Relaxed crystal structures

BaC6F (P63/mmc), relaxed in r2SCAN:
{"group": "P6_3/mmc", "cell": {"a": 4.32, "c": 11.431}, "sites": [["Ba", "2c", "1/3", "2/3", 0.25], ["F", "2d", "1/3", "2/3", 0.75], ["C", "12i", 0.3335, 0, 0]]}

Ba2C6F3 (P-3m1), relaxed in r2SCAN:
{"group": "P-3m1", "cell": {"a": 4.337, "c": 8.726}, "sites": [["C", "6g", 0.3334, 0, 0], ["Ba", "2d", "1/3", "2/3", 0.326], ["F", "2d", "1/3", "2/3", 0.6417], ["F", "1b", 0, 0, 0.5]]}

Ba3C6F5 (P3m1), relaxed in r2SCAN:
{"group": "P3m1", "cell": {"a": 4.334, "c": 12.62}, "sites": [["C", "6e", 0.3334, 0.0002, 0], ["Ba", "1b", "1/3", "2/3", 0.2408], ["F", "1c", "2/3", "1/3", 0.2424], ["F", "1a", 0, 0, 0.3419], ["F", "1b", "1/3", "2/3", 0.4524], ["Ba", "1c", "2/3", "1/3", 0.4855], ["F", "1a", 0, 0, 0.5885], ["F", "1c", "2/3", "1/3", 0.7339], ["Ba", "1a", 0, 0, 0.7837]]}

Ba2SrC6F5 (P-6m2), relaxed in r2SCAN:
{"group": "P-6m2", "cell": {"a": 4.324, "c": 11.433}, "sites": [["C", "6l", 0.3335, 0.0002, 0], ["Ba", "2h", "1/3", "2/3", 0.2486], ["F", "2i", "2/3", "1/3", 0.2791], ["F", "2g", 0, 0, 0.3694], ["Sr", "1f", "2/3", "1/3", 0.5], ["F", "1d", "1/3", "2/3", 0.5]]}

Sr3C6F5 (P-6m2), relaxed in r2SCAN:
{"group": "P-6m2", "cell": {"a": 4.278, "c": 10.721}, "sites": [["C", "6l", 0.3335, 0.0002, 0], ["Sr", "2h", "1/3", "2/3", 0.2484], ["F", "2i", "2/3", "1/3", 0.2684], ["F", "2g", 0, 0, 0.3615], ["Sr", "1f", "2/3", "1/3", 0.5], ["F", "1d", "1/3", "2/3", 0.5]]}

Ba2SrC6F5 (P3m1), relaxed in r2SCAN:
{"group": "P3m1", "cell": {"a": 4.293, "c": 12.985}, "sites": [["C", "6e", 0.3334, -0.0001, 0], ["Ba", "1b", "1/3", "2/3", 0.2052], ["F", "1c", "2/3", "1/3", 0.2672], ["F", "1b", "1/3", "2/3", 0.4056], ["Ba", "1c", "2/3", "1/3", 0.49], ["F", "1a", 0, 0, 0.5541], ["F", "1c", "2/3", "1/3", 0.6833], ["Sr", "1a", 0, 0, 0.7502], ["F", "1b", "1/3", "2/3", 0.7793]]}

Ba2SrC6F5 (P63/mmc), relaxed in r2SCAN:
{"group": "P6_3/mmc", "cell": {"a": 4.324, "c": 22.86}, "sites": [["C", "12i", 0.3334, 0, 0], ["Ba", "4f", "1/3", "2/3", 0.1243], ["F", "4f", "1/3", "2/3", 0.6397], ["F", "4e", 0, 0, 0.1847], ["Sr", "2d", "1/3", "2/3", 0.75], ["F", "2c", "1/3", "2/3", 0.25]]}

Ba2SrC6F5 (P3m1), relaxed in r2SCAN:
{"group": "P3m1", "cell": {"a": 4.32, "c": 11.477}, "sites": [["C", "6e", 0.3335, 0.0002, 0], ["Sr", "1b", "1/3", "2/3", 0.2385], ["F", "1c", "2/3", "1/3", 0.2495], ["F", "1a", 0, 0, 0.3412], ["F", "1b", "1/3", "2/3", 0.4629], ["Ba", "1c", "2/3", "1/3", 0.486], ["F", "1a", 0, 0, 0.623], ["F", "1c", "2/3", "1/3", 0.7287], ["Ba", "1b", "1/3", "2/3", 0.7577]]}
